Relaxed structures: P42/nmc ZrO2(101) on F-43m BP(111)B

3 cells of ZrO2(101) on 8 of BP(111)B, with [10-1] along [10-1]; the film is strained by +2.8% and +1.2% in the plane and −1.9% along its normal. The learned potential PET-MAD placed the film on the substrate, for up to three pairs of terminations. DFT then relaxed up to 6 Å on each side of the interface, with the rest of the substrate held and the rest of the film rigid, and the same atoms of each slab alone.

The interface (72 B, 84 O, 72 P and 42 Zr atoms), relaxed in r2SCAN+rVV10:
270
Lattice="6.4021 0 0 0 11.0887 0 0 0 57.6" pbc="T T F"
P 1.587 4.622 6.697
P 4.788 10.167 6.697
B 4.802 0.729 8.079
B 0.148 3.811 8.098
B 3.023 3.791 8.094
B 1.601 6.273 8.079
B 6.224 9.335 8.094
B 3.349 9.355 8.098
B 1.595 0.944 8.404
B 4.796 6.488 8.404
P 3.217 1.855 8.573
P 6.375 1.871 8.571
P 4.794 4.614 8.581
P 0.016 7.4 8.573
P 3.174 7.415 8.571
P 1.593 10.159 8.581
P 1.591 4.612 9.081
P 4.792 10.156 9.081
B 6.396 1.839 10.672
B 3.209 1.855 10.675
B 4.807 4.606 10.663
B 0.008 7.399 10.675
B 3.195 7.384 10.672
B 1.606 10.151 10.663
B 1.592 4.622 10.935
B 4.793 10.167 10.935
P 4.803 2.763 11.342
P 1.601 8.307 11.342
P 3.179 0.021 11.383
P 1.599 2.758 11.385
P 3.226 5.535 11.38
P 6.38 5.565 11.383
P 4.8 8.302 11.385
P 0.025 11.079 11.38
B 0 0 13.337
B 3.201 0 13.337
B 1.601 2.772 13.337
B 4.802 2.772 13.337
B 0 5.544 13.337
B 3.201 5.544 13.337
B 1.601 8.316 13.337
B 4.802 8.316 13.337
P 1.601 0.924 13.991
P 4.802 0.924 13.991
P 0 3.696 13.991
P 3.201 3.696 13.991
P 1.601 6.468 13.991
P 4.802 6.468 13.991
P 0 9.241 13.991
P 3.201 9.241 13.991
B 1.601 0.924 15.951
B 4.802 0.924 15.951
B 0 3.696 15.951
B 3.201 3.696 15.951
B 1.601 6.468 15.951
B 4.802 6.468 15.951
B 0 9.241 15.951
B 3.201 9.241 15.951
P 0 1.848 16.604
P 3.201 1.848 16.604
P 1.601 4.62 16.604
P 4.802 4.62 16.604
P 0 7.393 16.604
P 3.201 7.393 16.604
P 1.601 10.165 16.604
P 4.802 10.165 16.604
B 0 1.848 18.565
B 3.201 1.848 18.565
B 1.601 4.62 18.565
B 4.802 4.62 18.565
B 0 7.393 18.565
B 3.201 7.393 18.565
B 1.601 10.165 18.565
B 4.802 10.165 18.565
P 0 0 19.218
P 3.201 0 19.218
P 1.601 2.772 19.218
P 4.802 2.772 19.218
P 0 5.544 19.218
P 3.201 5.544 19.218
P 1.601 8.316 19.218
P 4.802 8.316 19.218
B 0 0 21.178
B 3.201 0 21.178
B 1.601 2.772 21.178
B 4.802 2.772 21.178
B 0 5.544 21.178
B 3.201 5.544 21.178
B 1.601 8.316 21.178
B 4.802 8.316 21.178
P 1.601 0.924 21.832
P 4.802 0.924 21.832
P 0 3.696 21.832
P 3.201 3.696 21.832
P 1.601 6.468 21.832
P 4.802 6.468 21.832
P 0 9.241 21.832
P 3.201 9.241 21.832
B 1.601 0.924 23.792
B 4.802 0.924 23.792
B 0 3.696 23.792
B 3.201 3.696 23.792
B 1.601 6.468 23.792
B 4.802 6.468 23.792
B 0 9.241 23.792
B 3.201 9.241 23.792
P 0 1.848 24.445
P 3.201 1.848 24.445
P 1.601 4.62 24.445
P 4.802 4.62 24.445
P 0 7.393 24.445
P 3.201 7.393 24.445
P 1.601 10.165 24.445
P 4.802 10.165 24.445
B 3.205 1.846 26.31
B 6.4 7.39 26.317
B 1.602 4.62 26.446
B 4.812 10.161 26.448
B 6.392 1.849 26.452
B 4.804 4.635 26.453
B 3.188 7.394 26.454
B 1.61 10.175 26.459
P 1.634 2.745 27.045
P 0.004 -0.001 27.107
P 3.23 0.048 27.083
P 4.752 2.77 27.06
P 3.194 5.544 27.099
P 0.014 5.591 27.092
P 1.547 8.308 27.072
P 4.833 8.29 27.06
B 2.176 2.451 28.885
B 4.186 2.475 28.897
B 0.974 7.999 28.91
B 5.368 7.988 28.914
B 3.296 0.701 28.951
B 0.047 6.238 28.974
B 3.154 5.533 29.055
B 6.391 11.075 29.076
P 1.583 0.876 29.729
P 4.726 6.417 29.756
P 4.957 1.054 29.906
P 3.129 3.741 29.903
P 1.716 6.566 29.925
P 6.358 9.283 29.925
O 1.572 0.901 31.351
O 4.625 6.406 31.37
O 5.031 3.301 32.098
O 1.943 8.821 32.237
O 4.753 10.493 32.251
O 1.809 5.056 32.404
Zr 5.79 1.366 32.572
Zr 2.758 6.939 32.603
Zr 2.762 10.625 32.596
Zr 3.035 3.472 32.724
Zr 6.12 8.939 32.704
Zr 6.166 4.932 32.76
O 0.812 2.861 33.191
O 0.315 6.956 33.18
O 0.598 10.769 33.312
O 3.793 1.472 33.378
O 4.251 8.287 33.438
O 4.104 5.158 33.531
O 2.749 10.459 34.603
O 2.54 6.938 34.66
O 2.708 3.34 34.802
O 6.37 4.933 34.819
O 6.084 1.341 34.969
O 6.28 8.821 34.95
Zr 0.762 3.076 35.437
Zr 0.684 6.896 35.449
Zr 3.978 1.354 35.549
Zr 3.937 8.706 35.471
Zr 0.815 10.589 35.477
Zr 3.858 5.037 35.598
O 4.813 6.869 36.038
O 4.798 3.216 36.108
O 4.728 10.583 36.111
O 2 1.312 36.293
O 2.001 5.156 36.406
O 2.037 8.79 36.371
O 0.547 3.212 37.511
O 0.547 6.908 37.511
O 0.547 10.604 37.511
O 4.221 1.355 37.83
O 4.221 5.051 37.83
O 4.221 8.747 37.83
Zr 1.857 1.358 38.424
Zr 5.071 3.204 38.357
Zr 1.857 5.054 38.424
Zr 5.071 6.901 38.357
Zr 1.857 8.751 38.424
Zr 5.071 10.597 38.357
O 2.694 3.208 38.962
O 2.694 6.904 38.962
O 2.694 10.601 38.962
O 6.377 1.357 39.269
O 6.377 5.053 39.269
O 6.377 8.749 39.269
O 4.879 3.212 40.414
O 4.879 6.908 40.414
O 4.879 10.604 40.414
O 2.151 1.355 40.732
O 2.151 5.051 40.732
O 2.151 8.747 40.732
Zr 6.188 1.358 41.327
Zr 3 3.204 41.26
Zr 6.188 5.054 41.327
Zr 3 6.901 41.26
Zr 6.188 8.751 41.327
Zr 3 10.597 41.26
O 0.624 3.208 41.865
O 0.624 6.904 41.865
O 0.624 10.601 41.865
O 4.306 1.357 42.171
O 4.306 5.053 42.171
O 4.306 8.749 42.171
O 2.808 3.212 43.317
O 2.808 6.908 43.317
O 2.808 10.604 43.317
O 0.08 1.355 43.635
O 0.08 5.051 43.635
O 0.08 8.747 43.635
Zr 4.118 1.358 44.229
Zr 0.93 3.204 44.163
Zr 4.118 5.054 44.229
Zr 0.93 6.901 44.163
Zr 4.118 8.751 44.229
Zr 0.93 10.597 44.163
O 4.955 3.208 44.768
O 4.955 6.904 44.768
O 4.955 10.601 44.768
O 2.236 1.357 45.074
O 2.236 5.053 45.074
O 2.236 8.749 45.074
O 0.74 3.092 46.212
O 0.74 6.788 46.212
O 0.74 10.484 46.212
O 4.429 1.407 46.526
O 4.429 5.103 46.526
O 4.429 8.799 46.526
Zr 2.064 1.502 47.139
Zr 5.271 3.283 47.051
Zr 2.064 5.199 47.139
Zr 5.271 6.979 47.051
Zr 2.064 8.895 47.139
Zr 5.271 10.676 47.051
O 2.92 3.325 47.665
O 2.92 7.021 47.665
O 2.92 10.717 47.665
O 0.211 1.187 48.004
O 0.211 4.883 48.004
O 0.211 8.58 48.004
O 5.074 2.98 49.062
O 5.074 6.677 49.062
O 5.074 10.373 49.062
O 2.436 1.488 49.359
O 2.436 5.184 49.359
O 2.436 8.88 49.359
Zr 3.231 3.426 49.886
Zr 3.231 7.122 49.886
Zr 3.231 10.818 49.886
Zr 6.374 1.377 50.035
Zr 6.374 5.073 50.035
Zr 6.374 8.769 50.035
O 0.94 3.252 50.569
O 0.94 6.948 50.569
O 0.94 10.644 50.569
O 4.557 1.035 50.884
O 4.557 4.731 50.884
O 4.557 8.427 50.884

The strained slab of P42/nmc ZrO2(101) alone (84 O and 42 Zr atoms), relaxed in r2SCAN+rVV10:
126
Lattice="6.4021 0 0 0 11.0887 0 0 0 33.6" pbc="T T F"
O 4.628 3.534 7.225
O 4.628 7.23 7.226
O 4.628 10.928 7.225
O 1.843 1.337 7.54
O 1.843 5.033 7.539
O 1.843 8.729 7.541
Zr 2.815 3.208 8.068
Zr 2.815 6.904 8.068
Zr 2.815 10.6 8.068
Zr 5.954 1.168 8.217
Zr 5.954 4.865 8.217
Zr 5.954 8.561 8.217
O 0.352 3.103 8.741
O 0.351 6.8 8.742
O 0.352 10.496 8.741
O 4.098 1.579 9.033
O 4.098 5.276 9.033
O 4.096 8.971 9.033
O 2.579 3.371 10.104
O 2.579 7.068 10.104
O 2.579 10.764 10.104
O 6.254 1.268 10.427
O 6.253 4.964 10.427
O 6.254 8.66 10.427
Zr 3.906 1.31 11.048
Zr 0.718 3.094 10.958
Zr 3.906 5.006 11.048
Zr 0.718 6.79 10.958
Zr 3.906 8.703 11.048
Zr 0.718 10.486 10.958
O 4.751 3.18 11.575
O 4.751 6.876 11.575
O 4.751 10.573 11.575
O 2.026 1.467 11.876
O 2.026 5.164 11.876
O 2.026 8.86 11.876
O 0.54 3.227 13.02
O 0.54 6.923 13.02
O 0.54 10.619 13.02
O 4.214 1.37 13.339
O 4.214 5.066 13.339
O 4.214 8.762 13.339
Zr 1.85 1.373 13.933
Zr 5.064 3.22 13.866
Zr 1.85 5.07 13.933
Zr 5.064 6.916 13.866
Zr 1.85 8.766 13.933
Zr 5.064 10.612 13.866
O 2.687 3.223 14.471
O 2.687 6.919 14.471
O 2.687 10.616 14.471
O 6.37 1.372 14.778
O 6.37 5.068 14.778
O 6.37 8.764 14.778
O 4.872 3.227 15.923
O 4.872 6.923 15.923
O 4.872 10.619 15.923
O 2.144 1.37 16.241
O 2.144 5.066 16.241
O 2.144 8.762 16.241
Zr 6.181 1.373 16.836
Zr 2.994 3.22 16.769
Zr 6.181 5.07 16.836
Zr 2.994 6.916 16.769
Zr 6.181 8.766 16.836
Zr 2.994 10.612 16.769
O 0.617 3.223 17.374
O 0.617 6.919 17.374
O 0.617 10.616 17.374
O 4.3 1.372 17.68
O 4.3 5.068 17.68
O 4.3 8.764 17.68
O 2.801 3.227 18.826
O 2.801 6.923 18.826
O 2.801 10.619 18.826
O 0.073 1.37 19.144
O 0.073 5.066 19.144
O 0.073 8.762 19.144
Zr 4.111 1.373 19.739
Zr 0.923 3.22 19.672
Zr 4.111 5.07 19.739
Zr 0.923 6.916 19.672
Zr 4.111 8.766 19.739
Zr 0.923 10.612 19.672
O 4.948 3.223 20.277
O 4.948 6.919 20.277
O 4.948 10.616 20.277
O 2.229 1.372 20.583
O 2.229 5.068 20.583
O 2.229 8.764 20.583
O 0.733 3.107 21.721
O 0.733 6.803 21.721
O 0.733 10.499 21.721
O 4.422 1.422 22.035
O 4.422 5.118 22.035
O 4.422 8.814 22.035
Zr 2.057 1.517 22.648
Zr 5.264 3.298 22.56
Zr 2.057 5.214 22.648
Zr 5.264 6.994 22.56
Zr 2.057 8.91 22.648
Zr 5.264 10.691 22.56
O 2.913 3.34 23.174
O 2.913 7.036 23.174
O 2.913 10.732 23.174
O 0.204 1.202 23.513
O 0.204 4.898 23.513
O 0.204 8.595 23.513
O 5.067 2.995 24.571
O 5.067 6.692 24.571
O 5.067 10.388 24.571
O 2.429 1.503 24.868
O 2.429 5.199 24.868
O 2.429 8.895 24.868
Zr 3.224 3.441 25.395
Zr 3.224 7.137 25.395
Zr 3.224 10.833 25.395
Zr 6.367 1.392 25.544
Zr 6.367 5.088 25.544
Zr 6.367 8.785 25.544
O 0.933 3.267 26.078
O 0.933 6.963 26.078
O 0.933 10.659 26.078
O 4.55 1.05 26.393
O 4.55 4.746 26.393
O 4.55 8.442 26.393

The interface (72 B, 84 O, 72 P and 42 Zr atoms), relaxed in r2SCAN+rVV10:
270
Lattice="6.4021 0 0 0 11.0887 0 0 0 56" pbc="T T F"
B 0.001 0.061 6.543
B 1.553 2.755 6.542
B 4.847 2.751 6.542
B 3.202 5.605 6.543
B 1.646 8.295 6.542
B 4.754 8.299 6.542
P 1.666 0.895 6.72
P 4.736 0.891 6.721
P 6.401 3.779 6.718
P 1.534 6.435 6.721
P 4.867 6.44 6.72
P 3.2 9.323 6.718
P 3.201 3.703 6.773
P 0 9.247 6.773
B 1.612 0.921 8.761
B 4.798 0.921 8.762
B 0.004 3.706 8.759
B 3.204 3.699 8.814
B 1.597 6.466 8.762
B 4.813 6.466 8.761
B 0.003 9.243 8.814
B 3.205 9.25 8.759
P 0.004 1.849 9.405
P 3.204 1.844 9.421
P 1.598 4.625 9.421
P 4.81 4.624 9.42
P 0.003 7.388 9.421
P 3.205 7.394 9.405
P 1.609 10.169 9.42
P 4.799 10.17 9.421
B 0 1.848 11.378
B 3.201 1.848 11.378
B 1.601 4.62 11.378
B 4.802 4.62 11.378
B 0 7.393 11.378
B 3.201 7.393 11.378
B 1.601 10.165 11.378
B 4.802 10.165 11.378
P 0 0 12.032
P 3.201 0 12.032
P 1.601 2.772 12.032
P 4.802 2.772 12.032
P 0 5.544 12.032
P 3.201 5.544 12.032
P 1.601 8.316 12.032
P 4.802 8.316 12.032
B 0 0 13.992
B 3.201 0 13.992
B 1.601 2.772 13.992
B 4.802 2.772 13.992
B 0 5.544 13.992
B 3.201 5.544 13.992
B 1.601 8.316 13.992
B 4.802 8.316 13.992
P 1.601 0.924 14.646
P 4.802 0.924 14.646
P 0 3.696 14.646
P 3.201 3.696 14.646
P 1.601 6.468 14.646
P 4.802 6.468 14.646
P 0 9.241 14.646
P 3.201 9.241 14.646
B 1.601 0.924 16.606
B 4.802 0.924 16.606
B 0 3.696 16.606
B 3.201 3.696 16.606
B 1.601 6.468 16.606
B 4.802 6.468 16.606
B 0 9.241 16.606
B 3.201 9.241 16.606
P 0 1.848 17.259
P 3.201 1.848 17.259
P 1.601 4.62 17.259
P 4.802 4.62 17.259
P 0 7.393 17.259
P 3.201 7.393 17.259
P 1.601 10.165 17.259
P 4.802 10.165 17.259
B 0 1.848 19.219
B 3.201 1.848 19.219
B 1.601 4.62 19.219
B 4.802 4.62 19.219
B 0 7.393 19.219
B 3.201 7.393 19.219
B 1.601 10.165 19.219
B 4.802 10.165 19.219
P 0 0 19.873
P 3.201 0 19.873
P 1.601 2.772 19.873
P 4.802 2.772 19.873
P 0 5.544 19.873
P 3.201 5.544 19.873
P 1.601 8.316 19.873
P 4.802 8.316 19.873
B 0 0 21.833
B 3.201 0 21.833
B 1.601 2.772 21.833
B 4.802 2.772 21.833
B 0 5.544 21.833
B 3.201 5.544 21.833
B 1.601 8.316 21.833
B 4.802 8.316 21.833
P 1.601 0.924 22.486
P 4.802 0.924 22.486
P 0 3.696 22.486
P 3.201 3.696 22.486
P 1.601 6.468 22.486
P 4.802 6.468 22.486
P 0 9.241 22.486
P 3.201 9.241 22.486
B 1.574 0.915 24.447
B 4.811 0.915 24.432
B 3.197 3.706 24.435
B 1.613 6.467 24.428
B 6.391 3.695 24.47
B 4.807 6.473 24.456
B 0.004 9.247 24.461
B 3.196 9.246 24.474
P 3.198 1.829 24.984
P 1.591 4.639 25.086
P 4.796 4.632 25.114
P 0.031 7.388 25.066
P 3.199 7.388 25.111
P 1.594 10.172 25.146
P 4.803 10.171 25.124
P 6.375 1.844 25.179
B 3.184 1.784 26.852
B 1.588 4.658 27.043
B 0.085 7.37 27.023
B 4.772 4.651 27.086
B 3.179 7.366 27.113
B 1.597 10.176 27.135
B 4.798 10.2 27.125
B 6.329 1.79 27.269
P 1.628 2.771 27.542
P 4.862 8.28 27.492
P 4.616 2.805 27.718
P 3.181 0.055 27.78
P 3.184 5.522 27.805
P 6.388 5.563 27.766
P 1.625 8.343 27.817
P 0.002 11.017 27.937
B 2.947 2.887 28.932
B 5.01 8.072 29.384
O 4.378 8.953 30.104
O 2.672 2.923 30.228
O 5.036 1.224 30.418
O 4.987 4.68 30.591
O 1.849 6.604 30.615
O 1.923 10.394 30.741
Zr 6.226 10.631 30.978
Zr 3.009 4.982 31.092
Zr 6.193 6.376 31.059
Zr 2.53 8.472 31.054
Zr 3.107 0.954 31.215
Zr 5.912 2.927 31.328
O 0.877 4.524 31.626
O 0.368 8.515 31.565
O 0.815 1.314 31.679
O 4.165 6.752 31.845
O 4.33 10.521 32.024
O 4.103 2.819 32.173
O 2.654 8.537 33.07
O 2.85 4.934 33.154
O 2.777 0.975 33.261
O 0.029 6.558 33.282
O 0.073 10.412 33.385
O 6.329 2.979 33.483
Zr 0.779 8.523 33.929
Zr 0.886 1.1 33.977
Zr 0.94 4.806 33.965
Zr 4.035 6.653 33.959
Zr 4.043 10.388 34.036
Zr 4.093 2.983 34.159
O 4.933 8.493 34.486
O 4.923 1.111 34.627
O 4.914 4.848 34.609
O 2.156 3.011 34.853
O 2.161 6.68 34.86
O 2.165 10.29 34.908
O 0.694 1.125 36.021
O 0.694 4.821 36.021
O 0.694 8.518 36.021
O 4.369 2.964 36.339
O 4.369 6.661 36.339
O 4.369 10.357 36.339
Zr 5.218 1.118 36.867
Zr 2.004 2.968 36.933
Zr 5.218 4.814 36.867
Zr 2.004 6.664 36.933
Zr 5.218 8.51 36.867
Zr 2.004 10.36 36.933
O 2.841 1.121 37.472
O 2.841 4.818 37.472
O 2.841 8.514 37.472
O 0.122 2.966 37.778
O 0.122 6.662 37.778
O 0.122 10.358 37.778
O 5.026 1.125 38.923
O 5.026 4.821 38.923
O 5.026 8.518 38.923
O 2.298 2.964 39.242
O 2.298 6.661 39.242
O 2.298 10.357 39.242
Zr 3.148 1.118 39.769
Zr 6.336 2.968 39.836
Zr 3.148 4.814 39.769
Zr 6.336 6.664 39.836
Zr 3.148 8.51 39.769
Zr 6.336 10.36 39.836
O 0.771 1.121 40.374
O 0.771 4.818 40.374
O 0.771 8.514 40.374
O 4.454 2.966 40.681
O 4.454 6.662 40.681
O 4.454 10.358 40.681
O 2.956 1.125 41.826
O 2.956 4.821 41.826
O 2.956 8.518 41.826
O 0.228 2.964 42.144
O 0.228 6.661 42.144
O 0.228 10.357 42.144
Zr 1.077 1.118 42.672
Zr 4.265 2.968 42.739
Zr 1.077 4.814 42.672
Zr 4.265 6.664 42.739
Zr 1.077 8.51 42.672
Zr 4.265 10.36 42.739
O 5.103 1.121 43.277
O 5.103 4.818 43.277
O 5.103 8.514 43.277
O 2.383 2.966 43.583
O 2.383 6.662 43.583
O 2.383 10.358 43.583
O 0.887 1.005 44.722
O 0.887 4.701 44.722
O 0.887 8.398 44.722
O 4.576 3.016 45.036
O 4.576 6.713 45.036
O 4.576 10.409 45.036
Zr 5.418 1.196 45.561
Zr 2.211 3.112 45.648
Zr 5.418 4.893 45.561
Zr 2.211 6.808 45.648
Zr 5.418 8.589 45.561
Zr 2.211 10.504 45.648
O 3.067 1.238 46.174
O 3.067 4.934 46.174
O 3.067 8.63 46.174
O 0.358 2.797 46.513
O 0.358 6.493 46.513
O 0.358 10.189 46.513
O 5.221 0.894 47.571
O 5.221 4.59 47.571
O 5.221 8.286 47.571
O 2.583 3.097 47.868
O 2.583 6.793 47.868
O 2.583 10.49 47.868
Zr 3.378 1.339 48.395
Zr 3.378 5.035 48.395
Zr 3.378 8.731 48.395
Zr 0.119 2.986 48.545
Zr 0.119 6.683 48.545
Zr 0.119 10.379 48.545
O 1.088 1.165 49.079
O 1.088 4.861 49.079
O 1.088 8.557 49.079
O 4.705 2.644 49.393
O 4.705 6.341 49.393
O 4.705 10.037 49.393
